Relaxed structures from a DFT study of these cases:
- H2 adsorbed on methylated amorphous SiO2 (a model of SiOCH), with 2.8 Si-CH3 and 1.4 OH per nm², carrying the product of O-H* + RuCpEt(CO)2 → O-RuEt(CO)2* + CpH
- the reaction RuEt(CO)2* + H2 → RuH(CO)2* + C2H6 on methylated amorphous SiO2 (a model of SiOCH), with 2.8 Si-CH3 and 1.4 OH per nm², carrying the product of O-H* + RuCpEt(CO)2 → O-RuEt(CO)2* + CpH

They can include metastable forms and reference structures, such as a clean host or a free molecule. Learned potentials proposed many of the starting structures, and made any amorphous part.

A slab (C8H24O58RuSi29), relaxed in r2SCAN+rVV10 with the first 34 atoms held:
120
Lattice="12.0481 0 0 -0.1842 12.0409 0 0 0 30" pbc="T T F"
H 6.495 8.504 6
H 1.397 2.37 6.221
H 5.891 4.253 6.189
H 11.44 11.547 6.235
O 0.269 11.591 6.618
O 0.771 2.226 6.933
O 8.161 3.645 7.092
H 10.633 4.226 7.212
Si 6.606 3.958 7.436
Si 6.571 8.685 7.449
Si 0.771 0.764 7.654
O 7.192 10.182 7.744
H 2.94 4.14 7.884
Si 9.444 3.98 8.027
O 5.941 2.668 8.148
O 7.549 7.546 8.092
O 5.076 8.57 8.086
O 2.237 0.405 8.21
O 6.488 5.182 8.481
O 9.145 0.083 8.704
O 11.695 0.874 8.784
O 9.067 5.368 8.81
O 3.884 10.753 8.875
O 9.703 2.679 8.951
Si 7.654 6.183 8.968
Si 7.948 10.878 9.001
Si 3.326 0.06 9.346
Si 10.2 1.178 9.301
Si 4.285 9.267 9.312
O 8.806 9.659 9.647
O 2.968 8.441 9.835
O 6.863 11.426 10.101
O 5.329 9.28 10.562
O 2.308 11.819 10.685
Si 3.017 4.299 9.332
O 3.014 5.893 9.471
O 4.473 1.164 9.662
Si 5.369 2.514 9.67
O 4.386 3.745 9.99
O 1.804 3.601 10.153
O 7.304 6.463 10.516
Si 2.85 7.025 10.582
O 6.539 2.624 10.81
O 10.328 1.088 10.904
Si 9.207 9.476 11.208
O 1.408 6.794 11.294
O 11.729 3.264 11.543
O 10.693 10.011 11.454
O 4.135 7.035 11.586
Si 1.3 3.318 11.669
O 9.02 7.964 11.719
Si 7.1 11.464 11.714
Si 10.472 2.332 11.931
O 9.045 3.155 11.871
Si 4.968 8.404 11.919
Si 7.585 2.411 12.035
Si 7.672 7.092 11.952
Si 2.005 0.297 12.132
O 7.939 0.845 12.063
O 8.184 10.348 12.092
O 1.967 1.931 12.214
O 0.315 11.832 12.329
O 6.409 7.969 12.518
O 1.69 4.577 12.647
O 5.872 11.262 12.746
Si 1.163 6.125 12.759
Si 11.43 10.602 12.763
O 3.975 9.253 12.869
O 7.995 5.964 13.038
O 0.274 9.358 13.282
O 2.74 11.624 13.261
O 10.769 1.819 13.42
O 11.705 6.13 13.369
O 7.081 2.755 13.539
O 1.936 7.178 13.744
H 9.223 3.895 13.767
O 10.366 11.228 13.829
Si 3.356 10.288 13.956
Si 1.137 8.487 14.342
Si 5.971 11.244 14.412
Si 10.339 0.683 14.493
O 9.16 4.291 14.646
Si 8.498 5.787 14.578
H 7.077 9.113 14.709
H 8.284 10.39 14.729
O 8.79 1.012 14.845
O 6.238 0.724 14.935
Si 7.391 1.861 14.906
Si 11.298 6.498 14.942
O 9.709 6.827 14.941
O 2.26 9.514 14.882
O 4.534 10.717 14.95
C 7.28 10.128 15.055
H 6.223 5.518 15.446
O 0.064 7.87 15.385
C 7.108 6.083 15.741
H 6.85 7.143 15.728
O 11.26 0.765 15.798
H 11.436 4.184 15.761
H 0.858 5.107 16.134
C 11.815 5.152 16.086
H 7.247 10.13 16.147
C 7.231 2.783 16.486
H 6.347 3.42 16.484
H 8.104 3.389 16.713
H 7.368 5.821 16.767
H 11.448 5.352 17.096
H 7.096 2.043 17.279
O 9.978 9.067 17.397
C 10.514 10.086 17.381
Ru 11.26 11.722 17.406
H 9.043 0.544 17.539
H 10.663 2.459 17.895
C 9.796 0.515 18.331
C 10.247 1.901 18.738
C -0.1 11.181 19.03
H 9.388 2.477 19.103
H 9.244 11.969 19.169
H 10.983 1.878 19.544
O 0.349 10.879 20.047

A slab (C8H26O58RuSi29), relaxed in r2SCAN+rVV10 with the first 34 atoms held:
122
Lattice="12.0481 0 0 -0.1842 12.0409 0 0 0 30" pbc="T T F"
H 6.495 8.504 6
H 1.397 2.37 6.221
H 5.891 4.253 6.189
H 11.44 11.547 6.235
O 0.269 11.591 6.618
O 0.771 2.226 6.933
O 8.161 3.645 7.092
H 10.633 4.226 7.212
Si 6.606 3.958 7.436
Si 6.571 8.685 7.449
Si 0.771 0.764 7.654
O 7.192 10.182 7.744
H 2.94 4.14 7.884
Si 9.444 3.98 8.027
O 5.941 2.668 8.148
O 7.549 7.546 8.092
O 5.076 8.57 8.086
O 2.237 0.405 8.21
O 6.488 5.182 8.481
O 9.145 0.083 8.704
O 11.695 0.874 8.784
O 9.067 5.368 8.81
O 3.884 10.753 8.875
O 9.703 2.679 8.951
Si 7.654 6.183 8.968
Si 7.948 10.878 9.001
Si 3.326 0.06 9.346
Si 10.2 1.178 9.301
Si 4.285 9.267 9.312
O 8.806 9.659 9.647
O 2.968 8.441 9.835
O 6.863 11.426 10.101
O 5.329 9.28 10.562
O 2.308 11.819 10.685
Si 3.013 4.3 9.331
O 3.013 5.895 9.468
O 4.473 1.163 9.664
Si 5.368 2.515 9.671
O 4.38 3.744 9.99
O 1.797 3.61 10.154
O 7.308 6.467 10.516
Si 2.85 7.024 10.581
O 6.536 2.634 10.812
O 10.324 1.083 10.903
Si 9.203 9.486 11.212
O 1.411 6.791 11.297
O 10.679 10.042 11.474
O 11.727 3.251 11.551
O 4.136 7.033 11.584
Si 1.296 3.32 11.67
O 9.024 7.972 11.72
Si 7.091 11.468 11.715
Si 10.468 2.318 11.944
O 9.045 3.15 11.877
Si 4.973 8.4 11.916
Si 7.579 2.416 12.041
Si 7.68 7.094 11.951
Si 2.007 0.303 12.125
O 7.924 0.849 12.059
O 8.175 10.352 12.097
O 1.981 1.935 12.206
O 0.32 11.843 12.341
O 6.412 7.967 12.517
O 1.687 4.575 12.653
O 5.862 11.26 12.747
Si 1.163 6.123 12.762
Si 11.428 10.618 12.782
O 3.979 9.246 12.871
O 8.005 5.966 13.034
O 0.286 9.364 13.264
O 2.743 11.627 13.257
O 10.766 1.799 13.424
O 11.707 6.135 13.375
O 7.072 2.762 13.543
O 1.94 7.181 13.744
H 9.23 3.889 13.753
Si 3.363 10.289 13.945
O 10.422 11.232 13.903
Si 1.134 8.488 14.329
Si 5.97 11.25 14.413
Si 10.348 0.704 14.558
O 9.184 4.292 14.63
Si 8.505 5.778 14.575
H 7.062 9.112 14.708
H 8.274 10.387 14.724
O 8.773 1.002 14.816
H 1.655 1.373 14.768
O 6.225 0.73 14.931
Si 7.391 1.861 14.909
Si 11.297 6.502 14.948
O 2.252 9.528 14.874
O 9.707 6.828 14.952
O 4.525 10.725 14.953
C 7.271 10.126 15.053
H 6.241 5.446 15.438
O 0.06 7.884 15.376
H 3.466 2.965 15.521
C 7.102 6.05 15.727
H 6.805 7.1 15.691
C 1.731 1.71 15.814
H 11.38 4.216 15.849
O 11.188 0.875 15.88
H 1.021 2.529 15.927
H 3.868 1.317 15.974
C 3.15 2.121 16.146
H 0.865 5.081 16.087
C 11.824 5.177 16.106
H 7.244 10.131 16.145
C 7.243 2.766 16.497
H 6.318 3.342 16.545
Ru 0.794 0.007 16.635
H 8.088 3.419 16.696
H 7.364 5.815 16.76
H 2.242 11.722 16.866
H 11.536 5.43 17.129
H 1.819 10.975 17.135
H 3.242 2.439 17.188
C 11.529 10.477 17.195
H 7.197 2.008 17.283
O 10.857 9.692 17.664
C 0.805 0.784 18.248
O 0.801 1.318 19.266

A slab (C8H26O58RuSi29), relaxed in r2SCAN+rVV10 with the first 34 atoms held:
122
Lattice="12.0481 0 0 -0.1842 12.0409 0 0 0 30" pbc="T T F"
H 6.495 8.504 6
H 1.397 2.37 6.221
H 5.891 4.253 6.189
H 11.44 11.547 6.235
O 0.269 11.591 6.618
O 0.771 2.226 6.933
O 8.161 3.645 7.092
H 10.633 4.226 7.212
Si 6.606 3.958 7.436
Si 6.571 8.685 7.449
Si 0.771 0.764 7.654
O 7.192 10.182 7.744
H 2.94 4.14 7.884
Si 9.444 3.98 8.027
O 5.941 2.668 8.148
O 7.549 7.546 8.092
O 5.076 8.57 8.086
O 2.237 0.405 8.21
O 6.488 5.182 8.481
O 9.145 0.083 8.704
O 11.695 0.874 8.784
O 9.067 5.368 8.81
O 3.884 10.753 8.875
O 9.703 2.679 8.951
Si 7.654 6.183 8.968
Si 7.948 10.878 9.001
Si 3.326 0.06 9.346
Si 10.2 1.178 9.301
Si 4.285 9.267 9.312
O 8.806 9.659 9.647
O 2.968 8.441 9.835
O 6.863 11.426 10.101
O 5.329 9.28 10.562
O 2.308 11.819 10.685
Si 3.018 4.297 9.33
O 3.015 5.892 9.467
O 4.472 1.164 9.662
Si 5.369 2.513 9.672
O 4.387 3.746 9.989
O 1.806 3.597 10.151
O 7.305 6.46 10.517
Si 2.849 7.023 10.577
O 6.53 2.62 10.821
O 10.325 1.086 10.901
Si 9.197 9.481 11.215
O 1.406 6.791 11.284
O 11.724 3.263 11.531
O 10.673 10.028 11.49
O 4.132 7.034 11.584
Si 1.293 3.316 11.664
O 9.019 7.965 11.717
Si 7.091 11.471 11.715
Si 10.462 2.336 11.922
O 9.037 3.162 11.85
Si 4.971 8.399 11.916
Si 7.585 2.41 12.041
Si 7.677 7.087 11.952
Si 1.994 0.295 12.127
O 7.942 0.844 12.063
O 8.16 10.341 12.097
O 1.961 1.929 12.216
O 0.307 11.831 12.331
O 6.408 7.959 12.517
O 1.686 4.575 12.642
Si 1.161 6.122 12.748
O 5.855 11.286 12.742
Si 11.419 10.614 12.797
O 3.985 9.25 12.873
O 8.008 5.964 13.04
O 0.267 9.363 13.302
O 2.725 11.617 13.259
O 10.742 1.83 13.408
O 11.705 6.133 13.359
O 7.101 2.749 13.553
O 1.938 7.178 13.731
H 9.231 3.878 13.763
Si 3.355 10.284 13.95
O 10.394 11.244 13.893
Si 1.137 8.478 14.342
Si 5.96 11.261 14.407
Si 10.372 0.723 14.537
O 9.182 4.284 14.639
Si 8.512 5.774 14.578
H 7.049 9.116 14.67
H 8.26 10.391 14.711
O 6.241 0.733 14.947
O 8.802 0.996 14.868
Si 7.414 1.856 14.925
Si 11.31 6.475 14.94
O 2.266 9.503 14.883
O 4.518 10.741 14.95
O 9.723 6.81 14.959
C 7.256 10.124 15.031
H 6.241 5.479 15.444
O 0.081 7.845 15.393
H 2.06 0.704 15.578
H 11.466 4.148 15.729
C 7.115 6.062 15.736
H 6.841 7.118 15.709
O 11.343 0.945 15.764
H 0.893 5.074 16.08
C 11.849 5.115 16.056
H 7.223 10.112 16.123
H 1.148 11.413 16.396
C 7.263 2.771 16.508
H 6.353 3.371 16.541
C 1.959 0.344 16.601
H 8.12 3.406 16.712
H 7.376 5.813 16.765
O 9.889 9.406 16.86
C 10.539 10.336 16.96
H 2.698 11.94 16.969
H 0.958 2.231 17.056
H 11.505 5.295 17.078
H 7.192 2.02 17.298
Ru 11.639 11.904 17.408
C 1.304 1.315 17.522
C 10.484 0.649 18.409
H 1.802 1.472 18.473
H 0.101 10.755 18.558
H 0.309 11.55 18.899
O 9.649 1.159 19.006

A slab (C8H24O58RuSi29), relaxed in r2SCAN+rVV10 with the first 34 atoms held:
120
Lattice="12.0481 0 0 -0.1842 12.0409 0 0 0 30" pbc="T T F"
H 6.495 8.504 6
H 1.397 2.37 6.221
H 5.891 4.253 6.189
H 11.44 11.547 6.236
O 0.269 11.59 6.618
O 0.771 2.226 6.933
O 8.161 3.645 7.092
H 10.634 4.226 7.212
Si 6.606 3.958 7.436
Si 6.571 8.685 7.449
Si 0.771 0.764 7.654
O 7.192 10.182 7.744
H 2.94 4.14 7.884
Si 9.444 3.98 8.027
O 5.941 2.668 8.148
O 7.549 7.546 8.092
O 5.076 8.57 8.086
O 2.237 0.405 8.21
O 6.488 5.182 8.481
O 9.145 0.083 8.704
O 11.695 0.874 8.784
O 9.067 5.368 8.81
O 3.884 10.753 8.875
O 9.703 2.679 8.951
Si 7.654 6.183 8.968
Si 7.948 10.878 9
Si 3.326 0.06 9.346
Si 10.2 1.178 9.301
Si 4.285 9.267 9.312
O 8.806 9.659 9.647
O 2.968 8.441 9.835
O 6.863 11.426 10.101
O 5.329 9.28 10.562
O 2.308 11.819 10.685
Si 3.017 4.297 9.331
O 3.009 5.891 9.474
O 4.473 1.164 9.663
Si 5.37 2.514 9.673
O 4.386 3.745 9.99
O 1.803 3.594 10.147
O 7.303 6.464 10.516
Si 2.847 7.025 10.582
O 6.536 2.624 10.818
O 10.325 1.083 10.903
Si 9.203 9.476 11.209
O 1.403 6.803 11.292
O 11.722 3.261 11.532
O 10.687 10.014 11.459
O 4.13 7.036 11.588
Si 1.291 3.319 11.66
O 9.017 7.964 11.719
Si 7.096 11.464 11.715
Si 10.47 2.324 11.935
O 9.044 3.15 11.874
Si 4.965 8.404 11.919
Si 7.583 2.408 12.045
Si 7.671 7.092 11.952
Si 1.998 0.299 12.126
O 7.934 0.842 12.067
O 8.177 10.345 12.094
O 1.958 1.931 12.212
O 0.312 11.83 12.327
O 6.404 7.965 12.519
O 1.678 4.58 12.634
O 5.866 11.26 12.745
Si 1.156 6.126 12.752
Si 11.42 10.606 12.769
O 3.965 9.256 12.863
O 8 5.966 13.038
O 0.271 9.361 13.281
O 2.726 11.633 13.27
O 10.781 1.814 13.418
O 11.698 6.137 13.363
O 7.09 2.752 13.551
O 1.931 7.178 13.742
H 9.22 3.883 13.758
O 10.378 11.232 13.847
Si 3.353 10.291 13.952
Si 1.132 8.485 14.336
Si 5.972 11.243 14.411
Si 10.37 0.694 14.529
O 9.184 4.292 14.633
Si 8.503 5.777 14.577
H 7.075 9.105 14.686
H 8.277 10.389 14.736
O 6.251 0.719 14.936
O 8.812 1.016 14.851
Si 7.411 1.853 14.918
Si 11.298 6.491 14.939
O 2.253 9.518 14.882
O 4.528 10.723 14.944
O 9.708 6.82 14.961
C 7.272 10.115 15.048
O 2.446 2.881 15.179
H 6.236 5.456 15.436
O 0.061 7.868 15.385
C 1.887 2.001 15.644
C 7.1 6.052 15.73
H 6.809 7.104 15.697
O 11.274 0.769 15.82
H 11.443 4.178 15.761
H 0.88 5.096 16.092
C 11.836 5.145 16.073
H 7.228 10.107 16.14
C 7.248 2.764 16.503
H 6.328 3.349 16.534
Ru 1.072 0.595 16.591
H 11.428 10.374 16.572
H 8.095 3.412 16.709
H 7.358 5.811 16.761
H 11.497 5.343 17.092
C 2.734 0.146 17.26
H 7.182 2.009 17.29
C 0.078 10.598 17.373
H 0.927 9.934 17.483
H 1.089 1.618 17.748
O 3.57 11.897 17.704
H 11.067 0.024 18.288
C 11.823 11.528 18.32
H 0.37 11.627 19.219

A slab (C6H20O58RuSi29), relaxed in r2SCAN+rVV10 with the first 34 atoms held:
114
Lattice="12.0481 0 0 -0.1842 12.0409 0 0 0 30" pbc="T T F"
H 6.495 8.504 6
H 1.397 2.37 6.221
H 5.891 4.253 6.189
H 11.44 11.547 6.236
O 0.269 11.59 6.618
O 0.771 2.226 6.933
O 8.161 3.645 7.092
H 10.634 4.226 7.212
Si 6.606 3.958 7.436
Si 6.571 8.685 7.449
Si 0.771 0.764 7.654
O 7.192 10.182 7.744
H 2.94 4.14 7.884
Si 9.444 3.98 8.027
O 5.941 2.668 8.148
O 7.549 7.546 8.092
O 5.076 8.57 8.086
O 2.237 0.405 8.21
O 6.488 5.182 8.481
O 9.145 0.083 8.704
O 11.695 0.874 8.784
O 9.067 5.368 8.81
O 3.884 10.753 8.875
O 9.703 2.679 8.951
Si 7.654 6.183 8.968
Si 7.948 10.878 9
Si 3.326 0.06 9.346
Si 10.2 1.178 9.301
Si 4.285 9.267 9.312
O 8.806 9.659 9.647
O 2.968 8.441 9.835
O 6.863 11.426 10.101
O 5.329 9.28 10.562
O 2.308 11.819 10.685
Si 3.016 4.297 9.33
O 3.009 5.892 9.465
O 4.471 1.165 9.662
Si 5.366 2.515 9.67
O 4.386 3.748 9.989
O 1.807 3.593 10.154
O 7.312 6.461 10.517
Si 2.85 7.022 10.578
O 6.534 2.623 10.81
O 10.325 1.087 10.903
Si 9.2 9.486 11.215
O 1.408 6.791 11.286
O 11.727 3.26 11.536
O 10.673 10.043 11.493
O 4.139 7.028 11.577
Si 1.298 3.315 11.668
O 9.026 7.97 11.717
Si 7.089 11.469 11.716
Si 10.461 2.339 11.922
O 9.035 3.16 11.858
Si 4.976 8.393 11.915
Si 7.577 2.413 12.036
Si 7.685 7.089 11.952
Si 2.005 0.292 12.131
O 7.933 0.847 12.065
O 8.166 10.347 12.097
O 1.963 1.927 12.224
O 0.317 11.833 12.349
O 6.415 7.957 12.515
O 1.68 4.575 12.645
O 5.857 11.273 12.744
Si 1.156 6.124 12.75
Si 11.42 10.618 12.805
O 3.988 9.235 12.874
O 8.021 5.964 13.036
O 2.75 11.606 13.244
O 0.249 9.362 13.316
O 10.746 1.834 13.414
O 11.696 6.131 13.355
O 7.075 2.765 13.537
O 1.926 7.179 13.734
H 9.209 3.877 13.758
O 10.393 11.263 13.898
Si 3.362 10.27 13.953
Si 1.128 8.478 14.354
Si 5.959 11.258 14.411
Si 10.316 0.726 14.518
O 9.167 4.273 14.638
Si 8.504 5.768 14.581
H 7.059 9.128 14.701
H 8.271 10.401 14.728
O 6.211 0.74 14.927
O 8.766 1.024 14.852
Si 7.367 1.876 14.914
Si 11.308 6.47 14.939
O 2.264 9.5 14.878
O 9.718 6.794 14.977
C 7.266 10.141 15.05
O 4.524 10.723 14.952
H 1.637 0.072 15.224
O 3.06 2.965 15.297
H 6.224 5.471 15.417
O 0.071 7.837 15.398
C 2.286 2.214 15.698
H 11.454 4.141 15.703
C 7.092 6.059 15.718
H 6.812 7.114 15.678
O 11.217 0.937 15.835
H 0.906 5.046 16.026
C 11.862 5.096 16.035
H 7.231 10.143 16.142
Ru 1.04 1.033 16.269
C 7.2 2.786 16.496
H 6.279 3.37 16.521
H 8.045 3.433 16.71
H 7.336 5.82 16.753
H 11.548 5.27 17.067
C 2.421 0.452 17.336
H 7.129 2.03 17.282
O 3.249 0.038 18.016
